Relaxed structures from a DFT study of interstitial H in amorphous In-Ga-Zn oxide (In:Ga:Zn = 2:3:1)

They can include metastable forms and reference structures, such as a clean host or a free molecule. Learned potentials proposed many of the starting structures, and made any amorphous part.

A periodic cell (Ga36HIn24O102Zn12, charge +1), relaxed in r2SCAN:
175
Lattice="12.983 0 0 0 12.983 0 0 0 12.983" pbc="T T T"
O 0.091 4.302 0.096
Ga 8.896 4.403 0.094
O 2.871 11.649 0.071
Ga 4.809 12.091 0.145
In 2.075 9.687 0.233
O 6.594 12.281 0.511
Ga 9.886 8.939 0.585
O 5.31 9.968 0.553
In 7.578 1.063 0.769
Ga 6.182 6.236 0.829
Ga 4.925 3.279 0.954
Zn 1.749 3.505 1.028
Ga 11.891 5.416 0.973
Zn 7.194 10.533 1.002
O 0.247 12.825 1.006
O 12.626 7.132 1.142
O 11.601 2.193 1.225
O 4.281 0.465 1.387
O 8.745 3.074 1.382
O 11.211 9.779 1.602
In 2.272 12.938 1.599
O 5.8 4.74 1.803
O 9.301 0.201 1.924
O 3.055 8.865 1.9
In 2.076 6.829 2.002
O 6.293 7.615 1.986
O 9.218 7.977 2.01
Ga 4.877 8.803 2.008
O 0.7 10.004 1.956
Ga 10.069 1.894 2.072
Zn 12.161 11.428 2.056
O 1.615 1.879 2.307
Ga 12.789 1.412 2.352
Ga 12.31 8.491 2.422
O 1.529 4.819 2.463
O 4.239 2.854 2.618
O 6.849 1.666 2.728
O 11.502 5.183 2.752
Ga 5.146 1.064 2.932
O 7.83 10.6 2.892
O 12.117 0.013 3.349
O 3.714 6.578 3.255
Ga 9.098 11.981 3.296
In 7.802 3.42 3.406
O 0.807 7.787 3.442
O 2.492 11.808 3.405
O 8.391 5.396 3.518
Ga 9.39 9.117 3.451
Ga 1.685 10.079 3.518
Ga 0.09 4.626 3.552
In 4.666 4.762 3.645
Zn 7.18 6.927 3.582
O 5.402 12.155 3.712
O 9.788 2.431 3.83
O 5.234 9.286 3.768
O 12.578 2.852 3.857
H 11.614 2.901 4.019
In 10.182 6.278 4.012
O 11.123 8.188 3.977
O 10.213 10.697 3.983
Zn 2.516 2.315 4.065
Ga 6.382 10.672 4.055
O 4.095 1.126 4.529
Ga 3.798 12.25 4.643
O 8.335 8.121 4.684
O 0.293 10.735 4.722
O 8.499 12.9 4.777
O 6.254 3.784 4.851
In 4.14 7.84 4.944
O 2.483 9.19 4.938
O 5.764 6.36 4.956
O 3.429 3.805 5.139
O 0.484 5.518 5.118
Ga 9.707 1.237 5.248
Ga 1.036 7.39 5.223
Zn 11.574 9.866 5.283
In 0.024 12.83 5.266
O 1.411 1.409 5.486
O 10.827 5.214 5.693
O 6.94 10.62 5.808
In 5.18 2.291 6.015
O 11.127 0.428 6.071
O 2.581 6.809 6.115
O 0.041 8.514 6.331
O 3.464 11.652 6.326
Ga 7.535 12.286 6.302
O 8.918 2.466 6.363
Ga 2.806 5.002 6.39
Ga 6.284 5.176 6.397
In 7.112 8.419 6.371
O 6.485 0.779 6.627
Ga 12.634 4.791 6.62
In 1.597 10.221 6.589
Ga 10.026 3.889 6.691
O 5.035 8.526 6.774
O 10.667 10.567 6.937
Ga 1.782 2.146 7.141
O 11.741 3.249 7.109
O 0.492 11.856 7.149
O 7.308 6.486 7.248
O 1.492 4.022 7.252
O 3.615 1.674 7.372
O 4.381 5.401 7.394
O 6.245 3.515 7.46
Ga 10.622 12.332 7.531
O 8.77 12.66 7.641
Ga 3.793 12.86 7.788
O 12.807 6.12 7.905
O 10.41 7.876 7.91
Ga 12.24 7.87 7.894
Zn 4.564 10.194 7.855
In 7.852 1.68 8.063
O 9.257 4.645 8.095
O 7.982 9.194 8.123
O 2.747 9.315 8.113
Zn 9.073 6.515 8.181
Ga 9.789 9.59 8.207
In 4.048 7.397 8.385
O 5.29 11.928 8.375
O 0.851 1.493 8.565
Ga 0.681 12.608 8.849
In 11.807 2.108 8.879
O 11.659 12.948 8.913
O 2.585 12.275 9.001
In 5.038 4.177 9.067
O 12.766 9.106 9.152
O 9.637 2.079 9.307
O 5.233 9.074 9.435
In 0.653 5.41 9.662
O 2.31 7.039 9.743
Ga 7.067 9.441 9.674
O 6.796 1.125 9.784
Zn 8.866 4.105 9.837
O 9.979 10.335 9.845
In 1.727 9.054 9.95
O 4.94 6.148 9.965
Ga 6.019 12.458 9.999
O 12.458 3.732 10.074
O 6.868 4.181 10.207
O 4.33 2.673 10.325
O 9.079 6.226 10.258
O 7.234 11.123 10.418
O 2.296 4.537 10.564
O 0.743 11.848 10.616
In 6.969 6.223 10.83
O 12.291 6.499 10.867
In 11.748 9.872 10.899
Zn 2.846 11.814 10.888
Zn 6.202 2.45 11.046
Ga 9.756 1.73 11.138
O 7.102 8.291 11.126
Ga 2.841 2.951 11.328
O 4.699 12.394 11.29
O 11.619 1.611 11.369
Ga 10.502 6.607 11.353
O 3.206 9.646 11.35
In 3.337 6.081 11.506
In 9.083 11.488 11.452
O 9.239 3.412 11.604
In 5.13 8.901 11.663
Ga 12.768 3.065 11.757
O 0.57 9.237 11.814
O 8.771 0.512 12.014
O 1.378 2.061 12.015
O 10.665 8.322 12.013
O 11.127 11.498 12.049
In 12.633 12.896 12.016
Zn 0.251 7.364 12.285
O 4.993 6.923 12.551
O 7.554 5.62 12.783
O 6.161 2.404 12.929
O 3.441 3.839 12.944
O 2.111 7.053 12.891
O 10.36 5.56 12.951
O 8.678 10.138 12.95

A periodic cell (Ga36HIn24O102Zn12, charge +1), relaxed in HSE06:
175
Lattice="12.983 0 0 0 12.983 0 0 0 12.983" pbc="T T T"
O 3.462 3.812 0.012
O 0.076 4.276 0.131
Ga 8.874 4.4 0.081
O 2.887 11.649 0.088
Ga 4.802 12.099 0.145
In 2.09 9.688 0.24
O 6.586 12.271 0.484
Ga 9.886 8.968 0.592
O 5.315 9.944 0.56
In 7.571 1.039 0.739
Ga 6.155 6.215 0.836
Ga 4.95 3.242 0.978
Ga 11.865 5.404 0.968
Zn 7.187 10.524 0.993
O 0.274 12.833 0.976
Zn 1.767 3.525 1.056
O 12.559 7.122 1.149
O 11.588 2.161 1.241
O 4.288 0.471 1.397
O 8.763 3.08 1.375
O 11.222 9.785 1.609
In 2.284 12.946 1.599
O 5.839 4.706 1.816
O 9.283 0.193 1.933
O 3.062 8.901 1.924
O 0.717 10.009 1.937
In 2.102 6.846 2.029
O 6.318 7.597 1.971
O 9.202 8.009 1.994
Ga 4.882 8.759 2.009
Zn 12.205 11.424 2.038
Ga 10.06 1.87 2.081
Ga 12.803 1.401 2.339
O 1.622 1.88 2.301
Ga 12.294 8.483 2.416
O 1.525 4.847 2.492
O 4.256 2.851 2.649
O 6.852 1.662 2.674
O 11.475 5.145 2.743
Ga 5.173 1.036 2.944
O 7.804 10.614 2.886
O 3.795 6.597 3.172
In 7.817 3.426 3.333
Ga 9.079 11.961 3.293
O 12.153 12.977 3.327
O 0.814 7.828 3.426
O 2.471 11.841 3.411
Ga 0.067 4.597 3.534
Ga 9.377 9.095 3.457
Ga 1.709 10.075 3.494
In 4.686 4.762 3.648
O 8.4 5.402 3.578
Zn 7.193 6.947 3.573
O 5.38 12.127 3.705
O 9.775 2.417 3.836
O 5.272 9.23 3.769
O 12.568 2.832 3.854
H 11.605 2.87 4
In 10.211 6.225 4.049
O 11.107 8.144 3.972
O 10.184 10.673 3.987
Zn 2.58 2.308 4.056
Ga 6.366 10.651 4.051
O 4.157 1.125 4.553
Ga 3.786 12.257 4.646
O 8.281 8.172 4.68
O 0.291 10.707 4.7
O 6.353 3.743 4.804
O 8.493 12.893 4.773
O 5.731 6.298 4.944
In 4.126 7.83 4.935
O 2.553 9.265 4.918
O 0.32 5.536 5.091
Ga 9.709 1.219 5.245
O 3.496 3.824 5.168
Ga 0.943 7.337 5.184
In 0.049 12.796 5.232
Zn 11.568 9.863 5.267
O 1.441 1.358 5.435
O 10.763 5.198 5.761
O 6.9 10.645 5.814
O 2.537 6.757 5.896
O 11.138 0.377 6.023
In 5.205 2.321 6.039
Ga 6.514 5.149 6.228
O 0.053 8.495 6.329
O 3.489 11.651 6.329
Ga 7.522 12.3 6.286
O 8.945 2.391 6.43
Ga 2.772 5.005 6.399
In 7.096 8.453 6.375
Ga 12.613 4.765 6.643
In 1.611 10.193 6.556
O 6.54 0.831 6.68
Ga 10.004 3.846 6.743
O 5.027 8.495 6.78
O 10.691 10.527 6.947
Ga 1.783 2.117 7.081
O 1.418 3.967 7.108
O 7.423 6.495 7.1
O 0.517 11.827 7.122
O 11.71 3.24 7.16
O 3.612 1.663 7.343
O 6.061 3.736 7.366
Ga 10.673 12.296 7.497
O 8.804 12.575 7.62
O 3.978 5.502 7.685
Zn 4.559 10.208 7.822
Ga 3.798 12.865 7.779
O 12.842 6.11 7.922
O 10.436 7.863 7.929
Ga 12.262 7.862 7.899
In 7.983 1.517 8.14
O 9.168 4.605 8.1
O 7.981 9.174 8.133
O 2.728 9.307 8.12
Zn 9.112 6.487 8.151
Ga 9.789 9.568 8.212
O 5.296 11.947 8.373
O 0.865 1.472 8.514
In 4.008 7.459 8.468
Ga 0.706 12.596 8.818
In 11.853 2.094 8.902
O 11.69 12.938 8.876
O 2.599 12.26 8.984
In 4.991 4.308 9.067
O 12.762 9.094 9.169
O 9.69 2.043 9.343
O 5.226 9.128 9.441
In 0.646 5.454 9.719
Ga 7.058 9.465 9.675
O 6.808 1.126 9.802
O 2.27 7.101 9.837
O 9.97 10.313 9.846
Zn 8.822 4.098 9.851
In 1.711 9.11 9.971
Ga 6.01 12.463 10.003
O 12.509 3.725 10.077
O 4.964 6.251 10.053
O 6.834 4.226 10.175
O 4.318 2.773 10.301
O 9.079 6.228 10.255
O 7.252 11.148 10.399
O 0.776 11.883 10.605
O 2.259 4.612 10.682
In 6.989 6.247 10.836
O 12.275 6.5 10.913
In 11.723 9.842 10.9
Zn 2.848 11.854 10.89
Zn 6.169 2.5 11.013
O 7.079 8.31 11.123
Ga 9.8 1.735 11.177
O 4.695 12.416 11.291
O 11.658 1.613 11.381
Ga 2.866 3.009 11.356
Ga 10.485 6.611 11.368
O 3.207 9.641 11.367
In 9.092 11.49 11.442
In 3.312 6.168 11.543
O 9.206 3.396 11.6
In 5.126 8.899 11.678
Ga 12.823 3.063 11.758
O 0.56 9.276 11.824
O 8.812 0.504 12.025
O 1.42 2.073 11.994
O 10.647 8.325 12.021
O 11.139 11.496 12.004
In 12.644 12.876 12.003
Zn 0.226 7.411 12.32
O 4.93 6.966 12.638
O 7.522 5.607 12.773
O 6.168 2.393 12.907
O 10.338 5.543 12.942
O 2.079 7.105 12.945
O 8.693 10.173 12.951

A periodic cell (Ga36HIn24O102Zn12, charge +1), relaxed in r2SCAN:
175
Lattice="12.983 0 0 0 12.983 0 0 0 12.983" pbc="T T T"
O 10.44 5.369 0.013
O 8.567 10.056 0.019
O 0.235 4.237 0.129
Ga 8.883 4.335 0.134
Ga 4.796 12.156 0.14
In 2.041 9.833 0.225
O 0.175 12.631 0.519
Ga 9.707 8.79 0.631
O 5.258 9.994 0.567
O 6.573 12.313 0.558
In 2.066 0.491 0.749
In 7.621 1.056 0.826
Ga 6.269 6.319 0.836
Ga 5.054 3.391 0.909
Ga 11.98 5.284 1.028
Zn 1.969 3.707 1.135
Zn 7.122 10.555 1.078
O 4.173 0.614 1.205
O 12.631 7.052 1.183
Zn 12.109 11.212 1.217
O 8.787 3.001 1.416
O 11.728 2.3 1.506
O 11.064 9.651 1.589
O 5.908 4.821 1.818
O 3.007 8.995 1.911
O 0.595 9.939 1.878
O 9.369 0.181 1.998
In 2.104 6.969 2.008
O 6.311 7.698 1.991
Ga 4.84 8.825 2.049
O 1.701 1.998 2.104
O 9.102 7.887 2.105
Ga 10.143 1.88 2.167
Ga 12.25 8.444 2.409
O 4.237 2.999 2.507
O 1.602 5.016 2.49
O 6.746 1.671 2.716
Ga 12.941 1.758 2.738
Ga 4.971 1.175 2.802
O 11.592 5.082 2.812
O 7.752 10.655 2.942
O 3.795 6.712 3.202
H 1.448 12.343 3.342
O 12.827 0.068 3.361
In 7.784 3.386 3.418
O 2.311 11.825 3.367
Ga 9.074 11.942 3.351
O 8.409 5.363 3.55
O 0.819 7.923 3.478
Ga 9.396 9.055 3.518
Ga 1.559 9.969 3.491
Ga 0.216 4.685 3.634
In 4.663 4.834 3.611
Zn 7.233 6.942 3.562
O 5.196 12.18 3.591
O 5.218 9.323 3.792
O 9.716 2.399 3.885
In 10.23 6.174 4.019
O 11.11 8.115 3.969
O 10.172 10.644 4.047
O 0.301 2.959 4.138
Ga 6.268 10.788 4.067
Zn 2.286 2.405 4.233
O 3.987 1.242 4.437
Ga 3.653 12.382 4.596
O 8.322 8.116 4.743
O 6.237 3.822 4.829
O 0.296 10.687 4.79
O 8.487 12.877 4.831
O 2.5 9.215 4.941
O 5.784 6.396 4.961
In 4.165 7.88 4.973
O 3.429 3.881 5.11
O 0.494 5.638 5.184
Ga 9.683 1.225 5.296
Ga 1.06 7.455 5.267
Zn 11.563 9.899 5.325
In 0.019 12.816 5.395
O 1.571 1.192 5.713
O 10.87 5.198 5.742
O 6.845 10.674 5.814
In 5.171 2.336 5.943
O 11.106 0.402 6.124
O 2.613 6.851 6.151
O 3.471 11.726 6.286
O 8.927 2.466 6.404
Ga 2.821 5.035 6.401
Ga 6.289 5.207 6.398
In 7.079 8.443 6.372
O 0.03 8.517 6.386
Ga 7.497 12.295 6.358
O 6.44 0.807 6.619
Ga 12.668 4.766 6.629
In 1.626 10.227 6.583
Ga 10.062 3.868 6.715
O 5.015 8.55 6.824
O 10.656 10.595 6.998
O 11.768 3.237 7.172
O 1.519 4.014 7.249
O 0.44 11.779 7.22
Ga 1.854 2.146 7.25
O 7.286 6.513 7.285
O 3.714 1.76 7.418
O 6.268 3.531 7.435
O 4.394 5.413 7.401
Ga 10.596 12.348 7.63
O 8.742 12.693 7.686
Ga 3.923 12.918 7.721
Ga 12.207 7.801 7.896
O 10.374 7.855 7.892
Zn 4.558 10.215 7.899
O 12.777 6.058 7.968
In 7.823 1.743 8.055
O 9.229 4.616 8.088
O 7.955 9.244 8.102
Zn 9.056 6.484 8.176
O 2.725 9.37 8.161
Ga 9.77 9.57 8.213
O 5.376 11.928 8.341
In 4.021 7.409 8.416
O 0.872 1.48 8.644
Ga 0.822 12.589 8.812
In 11.832 2.124 8.938
In 5.054 4.178 9.046
O 2.718 12.375 8.965
O 11.655 12.948 9.042
O 12.697 8.972 9.216
O 9.671 2.082 9.332
O 5.212 9.096 9.475
In 0.664 5.396 9.723
Ga 7.054 9.431 9.667
O 6.872 1.135 9.803
Zn 8.866 4.087 9.846
O 2.295 7.054 9.777
O 9.941 10.251 9.89
O 4.943 6.148 9.963
In 1.662 9.079 9.982
Ga 6.081 12.472 9.979
O 12.563 3.659 10.194
O 6.871 4.202 10.192
O 4.409 2.654 10.316
O 9.109 6.145 10.277
O 7.245 11.106 10.421
O 0.827 11.653 10.447
O 2.355 4.515 10.523
In 6.98 6.222 10.842
Zn 2.97 11.748 10.794
O 12.3 6.468 10.944
In 11.617 9.555 10.947
Zn 6.274 2.471 11.049
O 7.112 8.284 11.111
Ga 9.733 1.699 11.152
Ga 2.947 2.974 11.32
O 4.775 12.4 11.265
Ga 10.509 6.436 11.423
O 3.181 9.645 11.357
O 11.609 1.595 11.479
In 3.386 6.063 11.518
In 9.038 11.388 11.512
O 9.126 3.342 11.624
In 12.438 12.688 11.566
In 5.13 8.918 11.689
Ga 12.882 2.94 11.862
O 0.516 9.197 11.873
O 1.572 1.938 12.021
O 8.846 0.426 12.066
O 10.503 8.151 12.085
O 11.101 11.242 12.137
Zn 0.323 7.299 12.348
O 5.062 6.927 12.537
O 7.645 5.664 12.804
O 6.289 2.477 12.927
O 3.559 3.956 12.878
O 2.17 7.029 12.898
O 2.877 11.738 12.917

A periodic cell (Ga36HIn24O102Zn12, charge +1), relaxed in HSE06:
175
Lattice="12.983 0 0 0 12.983 0 0 0 12.983" pbc="T T T"
O 10.401 5.446 0.019
Ga 8.886 4.366 0.111
Ga 4.812 12.124 0.147
O 0.185 4.224 0.17
In 2.028 9.867 0.249
O 6.583 12.281 0.546
Ga 9.848 8.978 0.638
O 5.261 9.965 0.575
In 2.158 0.546 0.719
O 0.272 12.678 0.658
In 7.604 1.033 0.784
Ga 6.237 6.292 0.834
Ga 5.073 3.344 0.937
Ga 11.942 5.334 1.02
Zn 7.133 10.506 1.05
Zn 1.945 3.725 1.15
O 4.218 0.591 1.232
O 12.578 7.093 1.212
O 8.797 3.038 1.392
O 11.701 2.229 1.49
O 11.184 9.825 1.634
O 5.943 4.782 1.828
O 3.015 9.001 1.915
O 0.672 9.999 1.934
Zn 12.294 11.487 1.887
O 9.341 0.201 2
In 2.116 6.958 2.025
O 6.383 7.687 1.953
O 9.206 8.003 2.048
Ga 4.843 8.729 2.037
O 1.708 1.974 2.123
Ga 10.112 1.889 2.169
Ga 12.261 8.51 2.413
O 4.255 2.978 2.542
O 1.6 5.012 2.541
O 6.76 1.682 2.649
Ga 12.935 1.684 2.683
Ga 5.017 1.139 2.835
O 11.558 5.049 2.792
O 7.738 10.657 2.927
O 3.894 6.736 3.073
In 7.793 3.426 3.318
Ga 9.037 11.948 3.331
O 12.654 12.96 3.296
O 2.398 11.809 3.414
H 1.573 12.324 3.356
Zn 7.253 6.97 3.542
O 0.843 7.949 3.467
Ga 9.394 9.081 3.512
Ga 1.675 9.925 3.495
Ga 0.171 4.604 3.607
In 4.674 4.825 3.607
O 8.436 5.402 3.578
O 5.225 12.177 3.651
O 5.254 9.255 3.772
O 9.681 2.418 3.88
O 11.121 8.121 3.989
Ga 6.261 10.739 4.048
O 10.161 10.674 4.035
O 0.278 2.878 4.089
In 10.275 6.158 4.055
Zn 2.336 2.393 4.171
O 4.052 1.24 4.472
O 8.278 8.185 4.709
O 0.303 10.646 4.746
Ga 3.695 12.394 4.67
O 6.343 3.771 4.778
O 8.446 12.889 4.803
O 5.739 6.322 4.92
In 4.155 7.847 4.954
O 2.606 9.285 4.952
O 3.497 3.869 5.133
O 0.27 5.617 5.134
Ga 0.95 7.353 5.209
Ga 9.659 1.219 5.262
Zn 11.566 9.845 5.299
In 0.01 12.724 5.349
O 1.572 1.085 5.584
O 10.769 5.191 5.813
O 2.563 6.737 5.837
O 6.805 10.684 5.814
O 11.091 0.332 6.01
In 5.184 2.359 5.982
Ga 6.53 5.164 6.192
O 3.49 11.698 6.332
Ga 7.461 12.312 6.314
Ga 2.773 4.999 6.403
O 0.071 8.472 6.383
In 7.067 8.467 6.359
O 8.943 2.381 6.473
Ga 12.622 4.728 6.65
In 1.629 10.164 6.574
O 6.5 0.866 6.682
Ga 10.012 3.827 6.763
O 5.012 8.491 6.82
O 1.418 3.909 7.046
O 10.668 10.524 6.964
Ga 1.809 2.068 7.128
O 7.416 6.503 7.088
O 11.708 3.224 7.214
O 0.464 11.725 7.189
O 6.03 3.773 7.327
O 3.657 1.706 7.366
Ga 10.625 12.288 7.533
O 8.762 12.578 7.642
O 3.902 5.509 7.742
Zn 4.561 10.211 7.836
Ga 3.854 12.899 7.771
O 10.421 7.823 7.88
Ga 12.248 7.784 7.909
O 12.84 6.038 7.977
In 7.98 1.538 8.147
O 9.13 4.575 8.101
Zn 9.103 6.454 8.123
O 7.952 9.17 8.109
O 2.718 9.323 8.17
Ga 9.769 9.521 8.191
O 5.333 11.945 8.358
O 0.859 1.435 8.547
In 3.986 7.466 8.521
Ga 0.736 12.554 8.81
In 11.864 2.087 8.946
O 11.66 12.932 8.91
O 2.648 12.329 8.989
In 5.008 4.316 9.051
O 12.718 8.974 9.216
O 9.714 2.036 9.377
O 5.207 9.137 9.471
Ga 7.052 9.437 9.666
O 6.861 1.121 9.816
In 0.649 5.43 9.788
Zn 8.854 4.091 9.871
O 2.263 7.101 9.891
O 9.903 10.197 9.854
In 1.66 9.108 10.015
Ga 6.05 12.467 9.985
O 4.979 6.241 10.072
O 12.612 3.634 10.183
O 6.859 4.233 10.154
O 4.389 2.751 10.282
O 9.119 6.186 10.274
O 7.247 11.122 10.383
O 0.759 11.7 10.489
O 2.305 4.579 10.653
In 7.018 6.24 10.831
Zn 2.955 11.76 10.812
In 11.634 9.651 10.903
Zn 6.236 2.513 11.005
O 12.28 6.463 10.985
O 7.076 8.297 11.118
Ga 9.799 1.71 11.204
Ga 2.971 3.031 11.348
O 4.765 12.415 11.278
Ga 10.489 6.529 11.443
O 3.181 9.656 11.383
O 11.671 1.569 11.478
In 9.028 11.422 11.456
O 9.203 3.37 11.621
In 3.353 6.134 11.572
In 5.117 8.913 11.7
In 12.485 12.67 11.778
Ga 12.909 2.95 11.862
O 0.519 9.253 11.876
O 1.609 1.971 12.043
O 11.039 11.308 12
O 8.843 0.457 12.06
O 10.59 8.239 12.1
Zn 0.266 7.38 12.376
O 4.959 6.99 12.662
O 7.587 5.631 12.773
O 6.278 2.459 12.894
O 3.569 3.925 12.939
O 2.096 7.026 12.947
O 2.892 11.75 12.923
O 8.612 10.122 12.976

A periodic cell (Ga36HIn24O102Zn12, charge -1), relaxed in r2SCAN:
175
Lattice="12.983 0 0 0 12.983 0 0 0 12.983" pbc="T T T"
O 10.389 5.526 0.013
O 2.871 11.623 0.037
O 0.159 4.259 0.066
Ga 8.906 4.397 0.12
Ga 4.808 12.069 0.145
In 2.074 9.672 0.232
O 6.614 12.271 0.436
Ga 9.898 8.978 0.609
O 5.309 9.974 0.56
In 7.592 1.049 0.763
Ga 6.218 6.261 0.827
Ga 4.974 3.329 0.901
O 0.256 12.696 0.907
Zn 1.834 3.511 1.049
Ga 11.956 5.342 0.979
Zn 7.189 10.541 1.029
O 12.584 7.11 1.152
O 8.774 3.011 1.349
O 4.265 0.411 1.381
O 11.666 2.288 1.433
O 11.221 9.814 1.624
In 2.224 12.913 1.553
O 5.843 4.759 1.793
O 3.08 8.894 1.924
O 0.714 9.977 1.945
O 9.335 0.192 1.968
In 2.14 6.87 2.024
O 6.366 7.655 1.961
O 9.221 8.011 2.018
Ga 4.903 8.78 2.016
Zn 12.198 11.47 2.015
O 1.686 1.851 2.177
Ga 10.104 1.886 2.161
O 1.576 4.898 2.412
Ga 12.321 8.499 2.409
O 4.227 2.889 2.516
Ga 12.859 1.638 2.629
O 6.809 1.635 2.66
O 11.575 5.077 2.752
Ga 5.073 1.13 2.896
O 7.786 10.629 2.918
O 8.436 5.412 3.203
O 3.836 6.601 3.225
O 12.232 0.052 3.347
In 7.769 3.428 3.304
Ga 9.075 11.971 3.334
O 0.842 7.832 3.437
O 2.465 11.807 3.388
Ga 9.395 9.088 3.496
Ga 1.714 10.054 3.505
Ga 0.177 4.586 3.57
In 4.654 4.724 3.644
Zn 7.218 6.913 3.555
O 5.264 9.248 3.779
O 5.356 12.189 3.774
O 9.668 2.446 3.873
In 10.209 6.203 3.92
O 0.203 2.853 4.046
O 11.135 8.152 3.958
O 10.185 10.678 4.026
Ga 6.325 10.696 4.08
Zn 2.27 2.35 4.164
O 4.02 1.201 4.483
Ga 3.719 12.332 4.648
O 6.216 3.672 4.683
O 8.334 8.096 4.715
O 0.291 10.685 4.713
O 8.482 12.899 4.813
O 2.549 9.226 4.937
O 5.905 6.327 5.014
In 4.177 7.806 4.967
O 3.391 3.824 5.147
O 0.439 5.558 5.116
Ga 1 7.373 5.207
Ga 9.691 1.259 5.276
Zn 11.579 9.825 5.289
In 0.001 12.75 5.29
O 1.534 1.123 5.612
H 8.332 4.786 5.742
O 10.816 5.279 5.676
O 6.896 10.614 5.828
In 5.15 2.333 5.987
O 2.574 6.791 5.994
O 11.099 0.374 6.053
Ga 6.828 5.109 6.238
O 0.039 8.503 6.333
O 3.458 11.672 6.334
Ga 7.481 12.287 6.306
Ga 2.701 4.992 6.408
In 7.089 8.373 6.4
O 8.931 2.387 6.496
Ga 9.869 3.978 6.601
Ga 12.553 4.749 6.57
In 1.621 10.199 6.574
O 6.454 0.8 6.664
O 5.012 8.502 6.804
O 10.664 10.545 6.934
O 11.614 3.228 7.008
Ga 1.776 2.093 7.16
O 1.367 3.934 7.154
O 0.434 11.756 7.187
O 6.179 3.665 7.327
O 3.631 1.701 7.402
O 7.266 6.544 7.467
Ga 10.601 12.304 7.526
O 3.931 5.414 7.705
O 8.736 12.58 7.665
Zn 4.561 10.184 7.845
Ga 3.794 12.875 7.787
O 12.811 6.09 7.878
Ga 12.226 7.835 7.882
O 10.4 7.881 7.903
In 7.89 1.568 8.125
O 2.733 9.312 8.136
O 7.955 9.254 8.113
O 9.495 4.696 8.19
Zn 9.074 6.528 8.244
Ga 9.768 9.586 8.2
O 5.276 11.918 8.384
In 4.012 7.392 8.458
O 0.799 1.472 8.566
In 11.755 2.141 8.778
Ga 0.651 12.589 8.835
O 11.62 12.964 8.901
In 5.055 4.254 9
O 2.575 12.329 9.013
O 12.737 9.052 9.164
O 9.64 2.047 9.36
O 5.22 9.082 9.45
In 0.636 5.417 9.656
Ga 7.056 9.432 9.679
O 6.789 1.098 9.811
Zn 8.909 4.083 9.833
O 2.275 7.06 9.827
O 9.949 10.307 9.848
O 12.455 3.704 10.038
In 1.692 9.071 9.968
Ga 5.994 12.44 10.014
O 6.907 4.176 10.117
O 4.964 6.174 10.07
O 4.366 2.739 10.278
O 9.099 6.246 10.307
O 7.216 11.114 10.429
O 2.237 4.55 10.61
O 0.702 11.759 10.559
In 7.005 6.213 10.792
O 12.287 6.473 10.903
In 11.723 9.848 10.891
Zn 2.832 11.805 10.885
Zn 6.214 2.495 11.008
O 7.091 8.285 11.135
Ga 9.804 1.742 11.193
Ga 2.879 2.962 11.283
O 3.2 9.638 11.345
O 4.678 12.401 11.29
Ga 10.511 6.593 11.414
O 11.642 1.614 11.474
In 9.059 11.487 11.452
O 9.234 3.418 11.614
In 3.325 6.064 11.56
Ga 12.861 3.034 11.701
In 5.116 8.878 11.677
O 0.543 9.236 11.828
O 1.446 2.004 11.906
O 8.799 0.51 12.029
O 10.662 8.319 12.045
O 11.096 11.48 12.018
In 12.632 12.845 11.972
Zn 0.244 7.362 12.311
O 4.931 6.966 12.66
O 7.554 5.603 12.754
O 6.19 2.42 12.888
O 3.485 3.897 12.886
O 2.107 7.112 12.918
O 8.669 10.146 12.963
